Relaxed structures from a DFT study of these cases:
- the reaction AlCl3(PMe3)* + PMe3(g) → AlCl3(PMe3)2* at a top Al atom (originally bonded to 3 O) on bare α-Al2O3(0001)
- the reaction AlCl3(PMe3)2* + 3 H* (on O) → Al vacancy holding 3 H + AlCl3(PMe3)2(g) at a top Al atom (originally bonded to 3 O) on bare α-Al2O3(0001)
- the reaction Al* + 3 HCl(g) + 2 PMe3(g) → Al vacancy holding 3 H + AlCl3(PMe3)2(g) at a top Al atom (originally bonded to 3 O) on bare α-Al2O3(0001)
- the etch reaction 1/2 Al2O3(s) + 3 HCl(g) + 2 PMe3(g) → AlCl3(PMe3)2(g) + 1.5 H2O(g) of bulk Al2O3 (R-3c)
- a top Al atom (originally bonded to 3 O) carrying 3 Cl and 1 PMe3 (the surface has 3 H on its O atoms) on bare α-Al2O3(0001)
- a top Al atom (originally bonded to 3 O) carrying 3 Cl and 2 PMe3 (the surface has 3 H on its O atoms) on bare α-Al2O3(0001)

They can include metastable forms and reference structures, such as a clean host or a free molecule. Learned potentials proposed many of the starting structures, and made any amorphous part.

A slab (Al56C6Cl3H21O84P2), relaxed in r2SCAN+rVV10 with the first 35 atoms held:
172
Lattice="12.5758 0 0 -6.2879 10.891 0 0 0 27.5" pbc="T T F"
Al 0.001 0 6
Al 8.085 1.556 6
Al 3.594 3.112 6
Al -0.897 4.668 6
Al 7.187 6.224 6
Al 2.696 7.78 6
Al -1.796 9.335 6
O 11.002 0.59 6.137
O 1.299 1.069 6.137
O 3.871 1.453 6.137
O 6.511 2.146 6.137
O 9.383 2.625 6.137
O -0.621 3.009 6.137
O 2.019 3.702 6.137
O 4.892 4.181 6.137
O 7.464 4.565 6.137
O -2.472 5.258 6.137
O 0.401 5.737 6.137
O 2.972 6.121 6.137
O 5.612 6.814 6.137
O -4.091 7.293 6.137
O -1.519 7.677 6.137
O 1.121 8.369 6.137
O 3.994 8.848 6.137
O 6.565 9.233 6.137
O -3.37 9.925 6.137
O -0.498 10.404 6.137
O 2.074 10.789 6.137
Al 5.391 1.038 7.002
Al 0.899 2.594 7.002
Al 8.984 4.149 7.002
Al 4.492 5.705 7.002
Al 0.001 7.261 7.002
Al -4.491 8.817 7.002
Al 3.594 10.373 7.002
Al 2.699 0.524 7.283
Al 10.778 2.079 7.288
Al 6.291 3.624 7.287
Al 1.792 5.184 7.284
Al -2.691 6.735 7.282
Al 5.389 8.302 7.281
Al 0.9 9.859 7.287
O 4.267 0.053 8.291
O 6.789 0.561 8.283
O 9.594 0.926 8.284
O -0.221 1.62 8.279
O 2.291 2.111 8.269
O 5.092 2.498 8.288
O 7.868 3.184 8.279
O 10.38 3.677 8.275
O 0.609 4.05 8.279
O 3.38 4.728 8.276
O 5.891 5.233 8.276
O 8.698 5.617 8.288
O -1.103 6.286 8.277
O 1.422 6.781 8.3
O 4.199 7.158 8.283
O 6.967 7.829 8.289
O -3.084 8.344 8.281
O -0.273 8.706 8.275
O 2.485 9.398 8.284
O 5.011 9.889 8.296
O -4.786 10.259 8.279
Al 0.006 0.022 9.185
Al 8.08 1.566 9.185
Al 3.565 3.098 9.182
Al -0.904 4.664 9.176
Al 7.188 6.202 9.195
Al 2.704 7.8 9.199
Al -1.766 9.327 9.179
Al 4.487 5.696 9.506
Al -4.489 8.813 9.497
Al 5.388 1.048 9.623
Al 0.885 2.598 9.614
Al 8.988 4.144 9.631
Al 0.021 7.248 9.583
Al 3.589 10.379 9.589
O 8.371 0.1 10.496
O 11.19 0.463 10.483
O 1.105 0.964 10.459
O 3.856 1.676 10.461
O 6.699 2.053 10.46
O 9.201 2.509 10.459
O -0.642 3.226 10.457
O 2.191 3.585 10.457
O 4.703 4.141 10.51
O 7.484 4.809 10.474
O -2.281 5.152 10.471
O 0.222 5.641 10.495
O 3.042 6.289 10.539
O 5.723 6.67 10.51
O 8.293 7.247 10.503
O -1.484 7.875 10.466
O 1.306 8.244 10.498
O 3.808 8.767 10.488
O 6.643 9.391 10.543
O -3.255 9.778 10.521
O -0.697 10.29 10.462
Al 10.773 2.075 11.44
Al -2.66 6.721 11.45
Al 2.696 0.556 11.51
Al 6.303 3.619 11.498
Al 1.764 5.13 11.506
Al 5.377 8.3 11.546
Al 0.881 9.894 11.504
Al 0.014 0.057 11.79
Al 8.085 1.586 11.778
Al 3.585 3.082 11.776
Al -0.924 4.649 11.769
Al 7.181 6.179 11.807
Al 2.679 7.794 11.801
Al -1.784 9.351 11.774
Al -4.499 8.821 12.143
Al 4.461 5.708 12.183
O 6.93 0.488 12.626
O 9.614 1.151 12.627
O -0.387 1.576 12.633
O 2.455 2.011 12.65
O 5.12 2.66 12.595
O 7.683 3.106 12.631
O 10.481 3.549 12.58
O 0.59 4.21 12.635
O 3.188 4.624 12.594
O 6.019 5.104 12.582
O 8.735 5.757 12.598
O -1.303 6.18 12.643
O 1.565 6.655 12.632
O 4.206 7.355 12.617
O 6.813 7.744 12.598
O -2.934 8.21 12.557
O -0.277 8.923 12.642
O 5.173 9.813 12.635
O -4.751 10.469 12.599
O -2.17 10.885 12.601
H 8.41 3.743 12.708
Al -0.006 7.257 12.714
O 2.28 9.319 12.65
Al 3.587 10.383 12.744
Al 5.377 1.048 13.113
Al 0.913 2.595 13.116
H 10.585 3.258 13.487
H 8.907 6.094 13.479
H 5.507 4.052 14.471
H 2.504 5.208 14.522
H -2.772 9.558 14.457
H -5.736 10.445 14.565
Cl 0.99 2.581 15.444
H 5.733 5.516 15.438
H -3.448 8.244 15.441
Cl 5.113 1.135 15.453
C 5.489 4.452 15.484
C -2.977 9.228 15.473
C 2.749 5.456 15.555
H 3.229 6.437 15.571
C -5.719 10.138 15.609
H 6.605 9.076 15.657
H -2.035 9.17 16.02
H 6.237 3.926 16.078
H 1.837 5.481 16.153
H 6.129 10.719 16.176
Al 3.055 1.872 16.321
P 3.875 4.226 16.257
P -4.067 10.409 16.293
C 4.142 4.85 17.947
H 4.52 5.872 17.879
H -4.537 8.707 17.922
C -4.204 9.746 17.982
Cl 3.026 1.887 18.492
H 4.863 4.225 18.472
H 3.209 4.84 18.507
H -3.239 9.793 18.483
H -4.917 10.329 18.561

A slab (Al56C6Cl3H21O84P2), relaxed in r2SCAN+rVV10 with the first 35 atoms held:
172
Lattice="12.5758 0 0 -6.2879 10.891 0 0 0 27.5" pbc="T T F"
Al 0.001 0 6
Al 8.085 1.556 6
Al 3.594 3.112 6
Al -0.897 4.668 6
Al 7.187 6.224 6
Al 2.696 7.78 6
Al -1.796 9.335 6
O 11.002 0.59 6.137
O 1.299 1.069 6.137
O 3.871 1.453 6.137
O 6.511 2.146 6.137
O 9.383 2.625 6.137
O -0.621 3.009 6.137
O 2.019 3.702 6.137
O 4.892 4.181 6.137
O 7.464 4.565 6.137
O -2.472 5.258 6.137
O 0.401 5.737 6.137
O 2.972 6.121 6.137
O 5.612 6.814 6.137
O -4.091 7.293 6.137
O -1.519 7.677 6.137
O 1.121 8.369 6.137
O 3.994 8.848 6.137
O 6.565 9.233 6.137
O -3.37 9.925 6.137
O -0.498 10.404 6.137
O 2.074 10.789 6.137
Al 5.391 1.038 7.002
Al 0.899 2.594 7.002
Al 8.984 4.149 7.002
Al 4.492 5.705 7.002
Al 0.001 7.261 7.002
Al -4.491 8.817 7.002
Al 3.594 10.373 7.002
Al 2.699 0.522 7.283
Al 10.779 2.079 7.288
Al 6.291 3.625 7.285
Al 1.792 5.185 7.284
Al -2.692 6.735 7.285
Al 5.39 8.301 7.282
Al 0.899 9.858 7.287
O 4.269 0.053 8.29
O 6.791 0.561 8.283
O 9.595 0.929 8.286
O -0.221 1.618 8.279
O 2.292 2.11 8.269
O 5.094 2.497 8.288
O 7.869 3.182 8.274
O 10.38 3.675 8.278
O 0.61 4.048 8.278
O 3.379 4.728 8.275
O 5.889 5.236 8.274
O 8.699 5.617 8.29
O -1.101 6.286 8.277
O 1.422 6.783 8.299
O 4.197 7.16 8.283
O 6.964 7.828 8.294
O -3.086 8.341 8.28
O -0.273 8.707 8.275
O 2.484 9.401 8.285
O 5.008 9.891 8.295
O -4.786 10.258 8.278
Al 0.006 0.018 9.185
Al 8.082 1.569 9.177
Al 3.565 3.097 9.179
Al -0.902 4.666 9.175
Al 7.188 6.204 9.203
Al 2.702 7.802 9.199
Al -1.77 9.324 9.179
Al 4.484 5.699 9.5
Al -4.489 8.81 9.508
Al 5.388 1.043 9.616
Al 0.886 2.598 9.613
Al 8.994 4.153 9.631
Al 0.02 7.249 9.588
Al 3.59 10.379 9.589
O 8.373 0.104 10.502
O 11.182 0.468 10.487
O 1.105 0.964 10.459
O 3.861 1.675 10.462
O 6.702 2.053 10.453
O 9.19 2.516 10.471
O -0.638 3.225 10.459
O 2.196 3.582 10.457
O 4.702 4.135 10.495
O 7.471 4.796 10.454
O -2.271 5.152 10.474
O 0.236 5.635 10.488
O 3.043 6.29 10.537
O 5.71 6.658 10.523
O 8.288 7.245 10.515
O -1.482 7.877 10.469
O 1.308 8.246 10.499
O 3.808 8.768 10.489
O 6.633 9.396 10.536
O -3.246 9.784 10.507
O -0.689 10.294 10.464
Al 10.77 2.087 11.447
Al 6.291 3.624 11.439
Al 2.694 0.549 11.5
Al 1.779 5.135 11.505
Al -2.657 6.715 11.499
Al 5.383 8.298 11.545
Al 0.884 9.894 11.505
Al 0.012 0.054 11.785
Al 8.086 1.584 11.769
Al 3.585 3.082 11.777
Al -0.892 4.658 11.76
Al 7.212 6.16 11.834
Al 2.686 7.798 11.802
Al -1.781 9.344 11.762
Al 4.481 5.718 12.17
Al -4.495 8.809 12.187
O 6.932 0.497 12.636
O 9.608 1.163 12.639
O -0.392 1.577 12.627
O 5.13 2.661 12.591
O 7.71 3.146 12.585
O 10.495 3.577 12.577
O 0.613 4.206 12.637
O 3.208 4.631 12.588
O 6.027 5.081 12.577
O 8.755 5.778 12.622
O -1.27 6.18 12.637
O 1.573 6.66 12.634
O 4.21 7.358 12.62
O 6.81 7.732 12.6
O -2.923 8.219 12.558
O -0.273 8.933 12.645
O 2.284 9.326 12.65
O 5.175 9.813 12.637
O -4.753 10.467 12.596
O -2.178 10.876 12.593
O 2.461 2.007 12.652
H 8.966 4.833 12.68
Al 0.006 7.269 12.734
Al 3.591 10.391 12.733
Al 5.362 1.037 13.092
Al 0.914 2.585 13.112
H 7.403 3.196 13.491
H 10.571 3.299 13.49
H 5.328 4.125 14.457
H 2.368 5.172 14.512
H -2.677 9.557 14.452
H -5.718 10.371 14.569
Cl 5.11 1.179 15.438
Cl 0.941 2.489 15.441
H 5.529 5.6 15.412
H -3.332 8.206 15.392
C 5.328 4.528 15.469
C -2.892 9.203 15.458
C 2.568 5.411 15.556
H 3.002 6.413 15.601
H 6.698 8.96 15.622
C -5.67 10.032 15.602
H 6.112 4.038 16.049
H -1.959 9.162 16.021
H 1.64 5.383 16.127
H 6.166 10.566 16.199
Al 3.02 1.834 16.32
P 3.738 4.227 16.264
P -4.021 10.345 16.279
H 4.33 5.898 17.881
H -4.44 8.624 17.897
C 3.991 4.862 17.951
C -4.14 9.672 17.966
Cl 3.017 1.842 18.491
H 4.737 4.265 18.472
H 3.062 4.817 18.516
H -3.178 9.746 18.47
H -4.874 10.228 18.546

A slab (Al56C6Cl3H21O84P2), relaxed in r2SCAN+rVV10 with the first 35 atoms held:
172
Lattice="12.5758 0 0 -6.2879 10.891 0 0 0 27.5" pbc="T T F"
Al 0.001 0 6
Al 8.085 1.556 6
Al 3.594 3.112 6
Al -0.897 4.668 6
Al 7.187 6.224 6
Al 2.696 7.78 6
Al -1.796 9.335 6
O 11.002 0.59 6.137
O 1.299 1.069 6.137
O 3.871 1.453 6.137
O 6.511 2.146 6.137
O 9.383 2.625 6.137
O -0.621 3.009 6.137
O 2.019 3.702 6.137
O 4.892 4.181 6.137
O 7.464 4.565 6.137
O -2.472 5.258 6.137
O 0.401 5.737 6.137
O 2.972 6.121 6.137
O 5.612 6.814 6.137
O -4.091 7.293 6.137
O -1.519 7.677 6.137
O 1.121 8.369 6.137
O 3.994 8.848 6.137
O 6.565 9.233 6.137
O -3.37 9.925 6.137
O -0.498 10.404 6.137
O 2.074 10.789 6.137
Al 5.391 1.038 7.002
Al 0.899 2.594 7.002
Al 8.984 4.149 7.002
Al 4.492 5.705 7.002
Al 0.001 7.261 7.002
Al -4.491 8.817 7.002
Al 3.594 10.373 7.002
Al 2.699 0.524 7.283
Al 10.778 2.079 7.288
Al 6.291 3.624 7.287
Al 1.792 5.184 7.284
Al -2.691 6.735 7.282
Al 5.389 8.302 7.281
Al 0.901 9.858 7.287
O 4.267 0.053 8.291
O 6.79 0.561 8.284
O 9.595 0.926 8.285
O -0.222 1.619 8.279
O 2.291 2.11 8.268
O 5.093 2.498 8.289
O 7.868 3.184 8.28
O 10.379 3.677 8.275
O 0.608 4.049 8.278
O 3.381 4.728 8.276
O 5.891 5.233 8.277
O 8.698 5.617 8.289
O -1.103 6.286 8.276
O 1.422 6.781 8.299
O 4.2 7.159 8.283
O 6.967 7.829 8.289
O -3.084 8.344 8.28
O -0.272 8.707 8.275
O 2.485 9.398 8.284
O 5.011 9.89 8.297
O -4.786 10.259 8.278
Al 0.006 0.022 9.186
Al 8.08 1.567 9.186
Al 3.564 3.098 9.181
Al -0.904 4.664 9.175
Al 7.187 6.202 9.198
Al 2.705 7.799 9.2
Al -1.764 9.327 9.178
Al 4.487 5.697 9.506
Al -4.49 8.813 9.493
Al 5.39 1.049 9.623
Al 0.884 2.599 9.613
Al 8.987 4.145 9.632
Al 0.023 7.248 9.582
Al 3.589 10.379 9.588
O 8.373 0.1 10.5
O 11.19 0.464 10.488
O 1.103 0.965 10.459
O 3.858 1.676 10.46
O 6.699 2.053 10.464
O 9.202 2.509 10.46
O -0.643 3.224 10.458
O 2.19 3.585 10.452
O 4.705 4.144 10.514
O 7.484 4.81 10.479
O -2.281 5.151 10.47
O 0.22 5.641 10.494
O 3.039 6.294 10.532
O 5.724 6.668 10.512
O 8.293 7.249 10.503
O -1.484 7.876 10.463
O 1.305 8.245 10.497
O 3.809 8.77 10.49
O 6.645 9.39 10.543
O -3.258 9.777 10.521
O -0.697 10.29 10.463
Al 10.774 2.076 11.442
Al -2.66 6.721 11.448
Al 2.696 0.556 11.506
Al 6.304 3.619 11.51
Al 1.762 5.133 11.509
Al 5.378 8.299 11.547
Al 0.881 9.893 11.506
Al 0.016 0.058 11.794
Al 8.085 1.587 11.78
Al 3.586 3.085 11.774
Al -0.927 4.651 11.767
Al 7.18 6.177 11.814
Al 2.679 7.792 11.801
Al -1.783 9.348 11.773
Al -4.498 8.822 12.126
Al 4.462 5.703 12.184
O 6.929 0.489 12.631
O 9.617 1.152 12.629
O -0.38 1.577 12.646
O 2.458 2.007 12.64
O 5.117 2.663 12.601
O 7.687 3.106 12.634
O 10.481 3.549 12.582
O 0.584 4.213 12.633
O 3.178 4.627 12.583
O 6.02 5.104 12.596
O 8.738 5.756 12.597
O -1.305 6.181 12.642
O 1.565 6.656 12.634
O 4.208 7.353 12.613
O 6.816 7.746 12.598
O -2.935 8.208 12.551
O -0.278 8.923 12.643
O 5.175 9.813 12.637
O -4.749 10.467 12.599
O -2.172 10.881 12.602
H 8.413 3.744 12.71
Al -0.006 7.256 12.713
O 2.279 9.318 12.651
Al 3.587 10.381 12.727
Al 5.373 1.049 13.104
Al 0.925 2.603 13.105
H 10.591 3.256 13.487
H 8.916 6.092 13.476
H -2.838 9.617 14.415
H -5.788 10.567 14.55
H 5.238 4.385 14.694
H 3.656 5.156 14.669
C 4.524 4.949 15.297
H -3.554 8.245 15.282
C -3.066 9.214 15.399
Cl 5.073 1.119 15.468
Cl 1.113 2.666 15.453
H 6.489 9.14 15.54
H 4.981 5.889 15.615
C -5.795 10.193 15.572
H -2.134 9.097 15.953
H 6.07 10.762 16.172
P -4.143 10.352 16.285
Al 3.027 1.767 16.43
P 3.982 3.999 16.715
H 1.96 5.271 16.934
H 6.212 3.318 17.298
C 2.818 5.089 17.582
C 5.438 3.901 17.797
H 3.302 6.042 17.805
H -4.646 8.558 17.794
C -4.312 9.589 17.927
H 5.816 4.907 17.987
H -3.356 9.599 18.449
H 2.478 4.621 18.504
H -5.035 10.137 18.528
Cl 2.862 1.715 18.618
H 5.178 3.419 18.738

A molecule (AlC6Cl3H18P2), relaxed in r2SCAN+rVV10:
30
AlC6Cl3H18P2
Al 0 -0.001 -0.001
Cl 0.961 -1.324 -1.471
Cl -2.181 -0.052 0.261
Cl 1.221 1.372 1.205
P -0.246 1.733 -1.722
C -1.25 1.222 -3.147
C -1.038 3.255 -1.126
C 1.326 2.285 -2.443
H -2.244 0.945 -2.795
H -0.79 0.346 -3.604
H -1.331 2.021 -3.885
H -1.127 3.996 -1.922
H -2.028 3.009 -0.742
H -0.444 3.663 -0.309
H 1.961 2.674 -1.647
H 1.169 3.057 -3.198
H 1.826 1.428 -2.893
P 0.247 -1.733 1.721
C 1.969 -2.21 2.048
C -0.413 -1.257 3.344
C -0.593 -3.293 1.324
H 2.523 -1.327 2.367
H 2.413 -2.579 1.124
H 2.03 -2.98 2.819
H -0.28 -2.053 4.079
H 0.099 -0.356 3.682
H -1.474 -1.03 3.239
H -1.655 -3.094 1.181
H -0.462 -4.031 2.118
H -0.187 -3.683 0.391
